Relaxed point defects in Pd2Ag5Au5 (C2/m)

Each is one defect in a periodic cell, named by the atoms that it adds and removes. Nearby atoms may have rearranged, and its site needn't be the most stable one. Unless it was free, the lattice is the bulk crystal's, which may come from another functional.

One Pd vacancy (Ag30Au30Pd11), relaxed in r2SCAN:
71
Lattice="2.0259 6.1507 8.0921 -2.0259 6.1507 -8.0921 -8.1945 0 16.1528" pbc="T T T"
Ag -2.028 6.151 -8.063
Ag -2.029 4.122 -2.115
Ag -4.052 6.151 -2.116
Ag -2.029 8.18 -2.115
Au -2.034 2.043 0.01
Au -4.074 4.102 -0.03
Ag -0.007 4.11 -0.021
Au -2.038 6.151 -0.045
Ag -0.007 8.191 -0.021
Au -2.034 10.258 0.01
Ag -2.046 4.11 2.038
Ag -4.092 6.151 2.047
Ag -2.046 8.192 2.038
Au 0.005 2.049 2.114
Au 0.009 6.151 2.067
Au 0.005 10.252 2.114
Au -2.052 2.07 4.034
Pd -4.112 4.115 4.038
Pd 0.001 4.1 4.037
Pd -6.127 6.151 4.02
Au -2.048 6.151 4.038
Pd -4.112 8.186 4.038
Pd 0.001 8.201 4.037
Au -2.052 10.231 4.034
Au -4.104 2.051 5.997
Ag -6.133 4.103 6.014
Ag -2.044 4.103 6.033
Ag -8.182 6.151 6.023
Au -4.11 6.151 6.007
Ag 0.001 6.151 6.024
Ag -6.133 8.198 6.014
Ag -2.044 8.198 6.033
Au -4.104 10.25 5.997
Ag -4.091 0 8.065
Au -2.048 2.048 8.063
Au -6.136 2.055 8.068
Au -8.194 4.107 8.089
Ag -4.097 4.104 8.078
Au -6.151 6.151 8.089
Au -2.05 6.151 8.087
Au -8.194 8.194 8.089
Ag -4.097 8.197 8.078
Au -6.136 10.247 8.068
Au -4.082 2.055 10.139
Ag -6.153 4.107 10.128
Ag -2.06 4.103 10.146
Ag -6.153 8.195 10.128
Ag -2.06 8.199 10.146
Au -4.082 10.247 10.139
Ag -8.265 6.151 10.213
Au -4.085 6.151 10.159
Ag 0.026 6.151 10.197
Au -6.141 2.041 12.115
Pd -8.187 4.083 12.119
Pd -4.095 4.1 12.112
Au -6.159 6.151 12.116
Pd -2.059 6.151 12.131
Pd -8.187 8.219 12.119
Pd -4.095 8.201 12.112
Au -6.141 10.26 12.115
Au -8.233 6.151 14.021
Au -8.209 2.049 14.086
Ag -6.15 4.099 14.111
Ag -4.102 6.151 14.091
Ag -6.15 8.202 14.111
Au -8.209 10.253 14.086
Au -6.149 6.151 16.164
Ag -6.168 4.103 18.222
Ag -4.11 6.151 18.212
Ag -6.168 8.199 18.222
Pd -6.173 6.151 20.209

One Ag vacancy (Ag29Au30Pd12), relaxed in r2SCAN:
71
Lattice="2.0259 6.1507 8.0921 -2.0259 6.1507 -8.0921 -8.1945 0 16.1528" pbc="T T T"
Pd -2.025 6.151 -4.066
Ag -2.029 4.098 -2.069
Ag -4.075 6.151 -2.064
Ag -2.029 8.203 -2.069
Au -1.992 2.032 -0.004
Ag 0 4.105 0
Au -2.042 6.151 0
Ag 0 8.197 0
Au -1.992 10.269 -0.004
Au 0.01 2.05 2.054
Ag -2.042 4.1 2.052
Ag -4.095 6.151 2.069
Au 0.014 6.151 2.078
Ag -2.042 8.201 2.052
Au 0.01 10.252 2.054
Au -2.04 2.046 4.031
Pd -4.098 4.101 4.047
Pd -6.133 6.151 4.033
Pd -4.098 8.2 4.047
Au -2.04 10.255 4.031
Pd 0.012 4.111 4.052
Au -2.035 6.151 4.052
Pd 0.012 8.19 4.052
Au -4.106 2.056 5.994
Ag -6.144 4.107 6.011
Ag -2.035 4.104 6.037
Au -4.106 6.151 6.008
Ag -6.144 8.194 6.011
Ag -2.035 8.197 6.037
Au -4.106 10.246 5.994
Ag -8.239 6.151 6.064
Ag 0.051 6.151 6.073
Ag -4.097 0 8.076
Au -6.134 2.05 8.068
Au -2.061 2.05 8.085
Ag -4.097 4.107 8.076
Au -6.162 6.151 8.069
Au -2.032 6.151 8.084
Ag -4.097 8.194 8.076
Au -6.134 10.252 8.068
Au -2.061 10.252 8.085
Ag -6.159 4.104 10.116
Ag -2.051 4.107 10.142
Ag -8.245 6.151 10.079
Au -4.089 6.151 10.145
Ag 0.044 6.151 10.089
Ag -6.159 8.197 10.116
Ag -2.051 8.194 10.142
Au -4.089 2.056 10.158
Au -4.089 10.246 10.158
Au -6.155 2.046 12.122
Pd -8.206 4.111 12.1
Pd -4.097 4.101 12.106
Au -6.16 6.151 12.101
Pd -2.062 6.151 12.12
Pd -8.206 8.19 12.1
Pd -4.097 8.2 12.106
Au -6.155 10.255 12.122
Au -8.205 2.05 14.099
Ag -6.153 4.1 14.101
Au -8.209 6.151 14.075
Ag -4.1 6.151 14.084
Ag -6.153 8.201 14.101
Au -8.205 10.252 14.099
Au -6.202 2.032 16.156
Au -6.152 6.151 16.153
Au -6.202 10.269 16.156
Ag -6.166 4.098 18.222
Ag -4.119 6.151 18.217
Ag -6.166 8.203 18.222
Pd -6.169 6.151 20.219

One Au vacancy (Ag30Au29Pd12), relaxed in r2SCAN:
71
Lattice="2.0259 6.1507 8.0921 -2.0259 6.1507 -8.0921 -8.1945 0 16.1528" pbc="T T T"
Pd -2.03 6.151 -4.049
Ag -2.032 4.141 -2.04
Ag -4.05 6.151 -2.022
Ag -2.032 8.161 -2.04
Au -2.037 2.084 -0.004
Au -4.062 4.125 -0.009
Ag -0.034 4.159 0.002
Ag -6.109 6.151 -0.017
Ag -0.034 8.143 0.002
Au -4.062 8.176 -0.009
Au -2.037 10.217 -0.004
Ag -2.045 4.141 2.016
Ag -4.073 6.151 2.021
Ag -2.045 8.16 2.016
Au 0.003 2.063 2.068
Au 0.006 6.151 2.076
Au 0.003 10.238 2.068
Au -2.039 2.046 4.044
Pd -4.088 4.106 4.034
Pd -0.004 4.103 4.033
Pd -6.12 6.151 4.021
Au -2.046 6.151 4.025
Pd -4.088 8.195 4.034
Pd -0.004 8.199 4.033
Au -2.039 10.255 4.044
Au -4.1 2.046 6
Ag -6.125 4.096 6.002
Ag -2.044 4.091 6.031
Ag -8.176 6.151 6.019
Au -4.098 6.151 5.999
Ag -0.009 6.151 6.029
Ag -6.125 8.206 6.002
Ag -2.044 8.21 6.031
Au -4.1 10.255 6
Ag -4.099 4.1 8.076
Au -6.139 6.151 8.072
Au -2.047 6.151 8.081
Ag 2.015 6.151 8.089
Ag -4.099 8.201 8.076
Ag -6.146 4.096 10.123
Ag -2.054 4.09 10.149
Ag -8.201 6.151 10.13
Au -4.071 6.151 10.145
Ag -0.016 6.151 10.13
Ag -6.146 8.205 10.123
Ag -2.054 8.212 10.149
Au -4.08 2.046 10.153
Au -4.08 10.255 10.153
Au -6.151 2.053 12.117
Pd -8.21 4.107 12.12
Pd -4.093 4.1 12.11
Au -6.14 6.151 12.104
Pd -2.064 6.151 12.129
Pd -8.21 8.195 12.12
Pd -4.093 8.202 12.11
Au -6.151 10.248 12.117
Au -8.217 2.066 14.084
Ag -6.159 4.108 14.105
Au -8.227 6.151 14.092
Ag -4.1 6.151 14.095
Ag -6.159 8.193 14.105
Au -8.217 10.235 14.084
Au -6.164 2.058 16.157
Au -4.111 4.11 16.161
Au -6.178 6.151 16.158
Au -4.111 8.191 16.161
Au -6.164 10.243 16.157
Ag -6.17 4.103 18.225
Ag -4.119 6.151 18.216
Ag -6.17 8.198 18.225
Pd -6.161 6.151 20.231
